Relaxed surfaces of Cu3N6La2Ba10O6 (C2/m)

Miller indices refer to the conventional cell with roughly a = 24.1 Å, b = 3.9 Å, c = 11.9 Å, beta = 99.5°. A slab's termination, or an adsorbate's site, needn't be the most stable one. Unless it was free, the lattice is the bulk crystal's, which may come from another functional.

A (100) slab with Ba6O6 beyond the crystal's formula (16 Ba, 3 Cu, 2 La, 6 N and 12 O atoms, net moment 0.7 μB), relaxed in r2SCAN:
39
Lattice="3.9228 0 0 0 11.9411 0 0 0 30.949" pbc="T T F"
Ba 1.961 1.974 8.159
Ba 1.961 5.965 8.165
Ba 1.961 9.957 8.158
O 0 4.038 8.279
O 0 7.895 8.287
O 0 11.938 8.266
O 1.961 9.945 10.748
O 1.961 1.985 10.758
Ba 0 3.947 10.887
Ba 0 7.985 10.886
Ba 0 11.938 10.892
O 1.961 5.976 11.041
La 1.961 5.969 13.462
Ba 1.961 1.989 13.563
N 0 4.268 13.615
Ba 1.961 9.931 13.553
N 0 0.012 13.692
N 0 7.686 13.656
Cu 0 4.103 15.443
Cu 0 7.95 15.475
Cu 0 11.797 15.506
N 0 3.947 17.257
N 0 8.214 17.293
N 0 11.632 17.334
Ba 1.961 1.97 17.386
Ba 1.961 5.969 17.396
La 1.961 9.931 17.487
O 1.961 9.924 19.908
Ba 0 0.012 20.062
Ba 0 3.962 20.057
Ba 0 7.915 20.063
O 1.961 1.974 20.191
O 1.961 5.956 20.201
O 0 3.962 22.684
O 0 8.005 22.662
O 0 11.862 22.67
Ba 1.961 1.985 22.79
Ba 1.961 5.943 22.791
Ba 1.961 9.935 22.784

A (100) slab with Ba12O10 beyond the crystal's formula (32 Ba, 6 Cu, 4 La, 12 N and 22 O atoms), relaxed in r2SCAN:
76
Lattice="3.9228 0 0 0 23.8822 0 0 0 30.949" pbc="T T F"
Ba 1.961 9.45 8.038
Ba 1.961 1.865 8.188
Ba 1.961 5.705 8.191
O 0 7.831 8.178
Ba 1.961 14.408 8.169
O 0 3.95 8.256
Ba 1.961 21.936 8.252
O 0 23.83 8.3
O 0 16.025 8.378
Ba 1.961 18.111 8.358
O 0 19.848 8.41
O 1.961 9.892 10.546
O 1.961 13.997 10.666
O 1.961 1.932 10.758
O 1.961 21.864 10.822
Ba 0 3.86 10.937
O 1.961 5.904 10.945
Ba 0 7.898 10.904
Ba 0 11.895 10.892
Ba 0 23.872 11.002
Ba 0 15.919 11.086
O 1.961 17.92 11.132
Ba 0 19.992 11.068
La 1.961 5.93 13.431
N 0 11.936 13.427
N 0 7.676 13.525
Ba 1.961 9.887 13.539
Ba 1.961 1.981 13.622
N 0 4.248 13.563
Ba 1.961 13.877 13.599
La 1.961 17.926 13.597
N 0 -0.002 13.702
Ba 1.961 21.898 13.673
N 0 16.181 13.801
N 0 19.589 13.762
Cu 0 11.815 15.32
Cu 0 4.107 15.411
Cu 0 7.936 15.368
Cu 0 23.734 15.538
Cu 0 16.026 15.629
Cu 0 19.905 15.581
N 0 11.661 17.148
N 0 3.961 17.247
N 0 8.252 17.187
Ba 1.961 1.978 17.328
Ba 1.961 5.944 17.276
Ba 1.961 13.964 17.35
La 1.961 9.915 17.352
Ba 1.961 17.954 17.41
N 0 20.165 17.424
N 0 23.593 17.386
N 0 15.905 17.522
La 1.961 21.911 17.518
O 1.961 9.921 19.817
Ba 0 3.969 19.947
Ba 0 7.849 19.881
Ba 0 11.922 19.863
Ba 0 0.099 20.012
Ba 0 19.943 20.045
O 1.961 21.937 20.004
O 1.961 5.977 20.127
Ba 0 15.946 20.057
O 1.961 2.027 20.191
O 1.961 13.844 20.283
O 1.961 17.949 20.403
O 0 7.993 22.539
O 0 4.011 22.649
Ba 1.961 9.731 22.591
O 0 11.816 22.571
O 0 0.009 22.693
Ba 1.961 5.906 22.697
Ba 1.961 2.094 22.761
Ba 1.961 13.433 22.78
O 0 20.01 22.771
Ba 1.961 22.136 22.758
Ba 1.961 18.391 22.911

A (100) slab with Ba16N2O12 beyond the crystal's formula (36 Ba, 6 Cu, 4 La, 14 N and 24 O atoms, net moment 1.1 μB), relaxed in r2SCAN:
84
Lattice="3.9228 0 0 0 23.8822 0 0 0 35.9418" pbc="T T F"
Ba 1.961 9.707 7.834
Ba 1.961 6.187 7.853
N 0 7.949 8.013
O 1.961 5.914 10.374
O 1.961 10.01 10.353
Ba 0 7.962 10.646
Ba 0 12.144 10.625
Ba 0 3.794 10.685
Ba 0 15.992 10.658
Ba 0 19.924 10.71
Ba 0 23.849 10.72
O 1.961 14.026 10.798
O 1.961 18.027 10.826
O 1.961 1.93 10.89
O 1.961 21.843 10.885
O 0 11.917 13.197
O 0 3.994 13.272
Ba 1.961 9.992 13.328
O 0 15.951 13.279
O 0 23.88 13.344
Ba 1.961 5.942 13.36
Ba 1.961 13.982 13.415
Ba 1.961 17.903 13.436
Ba 1.961 1.965 13.494
O 0 7.972 13.535
Ba 1.961 21.92 13.476
O 0 19.937 13.616
La 0 7.974 15.908
N 1.961 6.232 15.974
N 1.961 9.718 15.988
Ba 0 11.928 16.017
La 0 19.905 16.036
Ba 0 4.005 16.089
Ba 0 15.937 16.08
Ba 0 23.863 16.134
N 1.961 13.975 16.151
N 1.961 18.22 16.152
N 1.961 1.99 16.301
N 1.961 21.627 16.294
Cu 1.961 6.107 17.831
Cu 1.961 9.94 17.836
Cu 1.961 13.799 17.964
Cu 1.961 18.033 17.978
Cu 1.961 1.843 18.111
Cu 1.961 21.893 18.106
N 1.961 5.96 19.641
N 1.961 10.206 19.648
Ba 0 7.969 19.808
N 1.961 13.612 19.79
N 1.961 17.858 19.791
Ba 0 3.945 19.852
La 0 11.927 19.906
Ba 0 15.895 19.862
Ba 0 19.904 19.925
N 1.961 1.718 19.967
N 1.961 22.114 19.954
La 0 23.859 20.034
O 0 11.895 22.326
Ba 1.961 5.985 22.448
O 0 23.861 22.407
Ba 1.961 9.912 22.466
Ba 1.961 13.929 22.506
Ba 1.961 17.851 22.527
Ba 1.961 2.008 22.582
O 0 7.952 22.598
Ba 1.961 21.84 22.614
O 0 3.956 22.67
O 0 15.881 22.662
O 0 19.916 22.745
O 1.961 6.02 25.052
O 1.961 9.99 25.057
O 1.961 13.805 25.116
O 1.961 17.806 25.144
Ba 0 7.983 25.222
Ba 0 11.909 25.232
Ba 0 4.156 25.256
Ba 0 15.841 25.284
Ba 0 19.688 25.317
Ba 0 23.87 25.296
O 1.961 2.036 25.568
O 1.961 21.823 25.589
N 0 0.001 27.929
Ba 1.961 1.763 28.089
Ba 1.961 22.125 28.108

A (100) slab with Ba10Cu3La2N6O4 beyond the crystal's formula (40 Ba, 12 Cu, 8 La, 24 N and 22 O atoms, net moment 1.3 μB), relaxed in r2SCAN:
106
Lattice="3.9228 0 0 0 23.8822 0 0 0 36.837" pbc="T T F"
Ba 0 19.437 7.899
Ba 0 0.455 7.973
Ba 0 15.685 8.03
O 1.961 2.109 8.149
Ba 0 4.134 8.085
Ba 0 8.024 8.076
Ba 0 11.876 8.098
O 1.961 9.884 8.194
O 1.961 13.881 8.185
O 1.961 17.823 8.208
O 1.961 6.017 8.354
N 0 19.652 10.377
N 0 23.867 10.435
N 0 4.247 10.647
La 1.961 6 10.649
N 0 16.187 10.566
La 1.961 17.848 10.568
Ba 1.961 21.865 10.574
N 0 7.699 10.711
Ba 1.961 9.918 10.736
N 0 11.937 10.716
Ba 1.961 13.903 10.741
Ba 1.961 2.032 10.763
Cu 0 19.884 12.267
Cu 0 23.73 12.325
Cu 0 16.057 12.437
Cu 0 4.102 12.51
Cu 0 7.944 12.549
Cu 0 11.794 12.55
N 0 20.176 14.069
N 0 23.603 14.154
N 0 3.948 14.338
N 0 15.913 14.257
Ba 1.961 17.943 14.346
La 1.961 21.882 14.343
Ba 1.961 1.955 14.39
Ba 1.961 5.986 14.433
N 0 8.197 14.373
N 0 11.635 14.382
Ba 1.961 13.904 14.369
La 1.961 9.929 14.502
O 1.961 21.881 16.703
O 1.961 9.922 16.868
Ba 0 15.91 16.948
Ba 0 3.96 16.99
O 1.961 13.965 17.021
O 1.961 17.958 16.994
Ba 0 19.892 16.997
Ba 0 23.866 17.013
O 1.961 1.939 17.075
O 1.961 5.913 17.144
Ba 0 7.942 17.088
Ba 0 11.943 17.054
Ba 1.961 17.904 19.749
O 0 19.933 19.693
O 0 0.024 19.762
Ba 1.961 1.979 19.824
Ba 1.961 5.954 19.84
O 0 7.888 19.843
O 0 11.881 19.816
Ba 1.961 13.902 19.783
Ba 1.961 21.886 19.847
Ba 1.961 9.935 19.889
O 0 15.923 19.969
O 0 3.964 20.134
La 0 15.917 22.335
Ba 0 0.009 22.447
Ba 0 19.859 22.404
La 0 3.964 22.494
Ba 0 7.902 22.491
Ba 0 11.942 22.468
N 1.961 14.21 22.455
N 1.961 17.649 22.464
N 1.961 21.898 22.499
N 1.961 9.933 22.579
N 1.961 2.242 22.682
N 1.961 5.67 22.768
Cu 1.961 14.052 24.287
Cu 1.961 17.902 24.288
Cu 1.961 21.744 24.327
Cu 1.961 9.789 24.4
Cu 1.961 2.115 24.512
Cu 1.961 5.962 24.57
Ba 0 11.943 26.096
N 1.961 13.909 26.121
Ba 0 15.927 26.101
N 1.961 18.147 26.126
Ba 0 23.814 26.074
La 0 19.846 26.188
N 1.961 21.598 26.19
Ba 0 3.981 26.263
La 0 7.997 26.269
N 1.961 9.659 26.271
N 1.961 1.979 26.402
N 1.961 6.193 26.46
O 0 19.828 28.483
O 0 8.023 28.629
O 0 15.961 28.643
O 0 11.964 28.652
Ba 1.961 13.969 28.739
O 0 23.737 28.687
Ba 1.961 10.161 28.807
Ba 1.961 17.821 28.761
Ba 1.961 21.712 28.752
Ba 1.961 1.508 28.864
Ba 1.961 6.408 28.938

A (100) slab (10 Ba, 3 Cu, 2 La, 6 N and 6 O atoms, net moment 0.8 μB), relaxed in r2SCAN:
27
Lattice="3.9228 0 0 0 11.9411 0 0 0 24.9439" pbc="T T F"
Ba 0 3.932 7.983
Ba 0 7.994 7.988
Ba 0 11.938 8.022
O 1.961 2.012 8.115
O 1.961 9.906 8.106
O 1.961 5.976 8.25
La 1.961 5.967 10.526
Ba 1.961 1.994 10.65
N 0 4.239 10.598
N 0 7.692 10.641
Ba 1.961 9.921 10.644
N 0 -0.001 10.68
Cu 0 4.092 12.438
Cu 0 7.95 12.472
Cu 0 11.808 12.506
Ba 1.961 1.964 14.294
N 0 3.96 14.264
Ba 1.961 5.979 14.3
N 0 8.208 14.303
N 0 11.661 14.346
La 1.961 9.933 14.418
O 1.961 9.924 16.694
O 1.961 1.947 16.829
O 1.961 5.994 16.838
Ba 0 3.962 16.922
Ba 0 0.027 16.961
Ba 0 7.906 16.956

A (100) slab with Ba8O6 beyond the crystal's formula (28 Ba, 6 Cu, 4 La, 12 N and 18 O atoms, net moment 2 μB), relaxed in r2SCAN:
68
Lattice="3.9228 0 0 0 23.8822 0 0 0 30.949" pbc="T T F"
Ba 1.961 22.284 8.128
O 0 0.025 8.216
Ba 1.961 2.095 8.225
Ba 1.961 9.544 8.197
Ba 1.961 5.843 8.349
O 0 4.033 8.353
O 0 7.908 8.354
O 1.961 9.89 10.637
O 1.961 21.859 10.576
O 1.961 1.983 10.747
Ba 0 19.744 10.938
O 1.961 5.97 11.048
Ba 0 12.147 10.995
Ba 0 15.92 11.021
Ba 0 23.855 10.991
Ba 0 3.901 11.054
Ba 0 7.984 11.067
O 1.961 13.98 11.189
O 1.961 17.881 11.304
Ba 1.961 9.96 13.524
N 0 19.709 13.504
Ba 1.961 21.835 13.543
N 0 0.034 13.608
Ba 1.961 1.957 13.639
La 1.961 5.948 13.562
N 0 11.871 13.571
La 1.961 17.918 13.593
N 0 4.272 13.66
N 0 7.659 13.75
Ba 1.961 13.968 13.705
N 0 16.198 13.653
Cu 0 11.748 15.433
Cu 0 19.93 15.381
Cu 0 23.738 15.445
Cu 0 4.103 15.504
Cu 0 16.093 15.516
Cu 0 7.912 15.568
Ba 1.961 13.873 17.244
N 0 20.182 17.199
Ba 1.961 2.002 17.31
N 0 3.925 17.341
N 0 11.643 17.296
N 0 23.569 17.289
Ba 1.961 6.006 17.406
N 0 8.132 17.445
La 1.961 9.923 17.356
N 0 15.97 17.378
Ba 1.961 17.881 17.425
La 1.961 21.894 17.387
O 1.961 9.96 19.645
O 1.961 13.861 19.76
Ba 0 0.058 19.895
Ba 0 11.921 19.928
Ba 0 19.857 19.882
O 1.961 21.871 19.901
Ba 0 3.986 19.958
Ba 0 8.097 20.011
Ba 0 15.694 19.954
O 1.961 1.976 20.202
O 1.961 17.951 20.312
O 1.961 5.982 20.373
O 0 19.933 22.595
Ba 1.961 21.998 22.6
O 0 23.808 22.596
Ba 1.961 1.864 22.724
O 0 3.934 22.733
Ba 1.961 5.557 22.821
Ba 1.961 18.298 22.752

A (100) slab with Ba10Cu3La2N6O4 beyond the crystal's formula (20 Ba, 6 Cu, 4 La, 12 N and 10 O atoms), relaxed in r2SCAN:
52
Lattice="3.9228 0 0 0 11.9411 0 0 0 36.8341" pbc="T T F"
Ba 0 0.353 8.032
Ba 0 7.585 7.995
Ba 0 3.945 8.106
O 1.961 2.028 8.202
O 1.961 5.949 8.31
N 0 7.719 10.49
N 0 11.922 10.514
N 0 4.248 10.609
La 1.961 5.948 10.672
Ba 1.961 9.927 10.669
Ba 1.961 1.993 10.818
Cu 0 7.942 12.381
Cu 0 11.78 12.406
Cu 0 4.117 12.492
N 0 8.211 14.191
N 0 11.647 14.237
N 0 3.957 14.313
Ba 1.961 1.962 14.405
Ba 1.961 5.993 14.415
La 1.961 9.934 14.413
O 1.961 9.928 16.783
Ba 0 3.963 16.985
Ba 0 7.945 17.033
Ba 0 11.932 17.022
O 1.961 1.978 17.07
O 1.961 5.965 17.09
O 0 7.94 19.744
Ba 1.961 1.972 19.812
Ba 1.961 5.959 19.801
Ba 1.961 9.941 19.849
O 0 11.927 19.765
O 0 3.976 20.051
Ba 0 0.002 22.43
La 0 3.97 22.421
Ba 0 7.912 22.419
N 1.961 9.947 22.521
N 1.961 2.257 22.597
N 1.961 5.694 22.643
Cu 1.961 9.788 24.342
Cu 1.961 2.124 24.428
Cu 1.961 5.962 24.453
Ba 0 11.911 26.016
Ba 0 3.977 26.165
La 0 7.956 26.162
N 1.961 9.656 26.225
N 1.961 1.982 26.32
N 1.961 6.186 26.344
O 0 7.955 28.524
O 0 11.877 28.633
Ba 1.961 9.96 28.729
Ba 1.961 1.61 28.802
Ba 1.961 6.32 28.839

A (100) slab with Ba6O4 beyond the crystal's formula (26 Ba, 6 Cu, 4 La, 12 N and 16 O atoms, net moment 2.1 μB), relaxed in r2SCAN:
64
Lattice="3.9228 0 0 0 23.8822 0 0 0 30.5808" pbc="T T F"
Ba 0 4.286 8.013
Ba 0 11.569 7.971
O 1.961 9.88 8.132
O 1.961 5.973 8.165
Ba 0 7.923 8.204
O 0 3.999 10.435
O 0 11.879 10.39
Ba 1.961 1.724 10.817
O 0 7.933 10.824
Ba 1.961 14.163 10.79
Ba 1.961 21.844 10.842
Ba 1.961 5.842 10.907
Ba 1.961 10.022 10.865
Ba 1.961 17.934 10.859
O 0 15.99 10.994
O 0 23.774 11
O 0 19.867 11.137
La 0 7.948 13.344
Ba 0 11.965 13.343
N 1.961 13.847 13.341
N 1.961 2.046 13.351
Ba 0 3.901 13.412
La 0 19.897 13.423
N 1.961 21.608 13.448
N 1.961 6.253 13.526
N 1.961 9.632 13.469
Ba 0 15.95 13.517
N 1.961 18.134 13.511
Ba 0 23.808 13.532
Cu 1.961 1.91 15.226
Cu 1.961 13.762 15.215
Cu 1.961 9.959 15.284
Cu 1.961 21.873 15.296
Cu 1.961 6.04 15.355
Cu 1.961 18.07 15.366
Ba 0 8.024 17.049
N 1.961 1.697 17.055
N 1.961 10.224 17.133
N 1.961 13.698 17.07
Ba 0 15.883 17.064
N 1.961 22.2 17.112
La 0 0.002 17.237
Ba 0 4.049 17.168
N 1.961 5.904 17.23
La 0 11.936 17.157
N 1.961 17.985 17.24
Ba 0 19.867 17.238
O 0 11.965 19.444
O 0 8.059 19.581
O 0 15.842 19.587
Ba 1.961 2.108 19.673
Ba 1.961 9.988 19.739
Ba 1.961 13.898 19.721
Ba 1.961 21.811 19.716
O 0 0.017 19.756
Ba 1.961 6.226 19.764
Ba 1.961 17.669 19.791
O 0 3.951 20.146
O 0 19.953 20.191
Ba 0 0.027 22.377
O 1.961 1.977 22.416
O 1.961 21.952 22.449
Ba 0 3.664 22.567
Ba 0 20.263 22.609
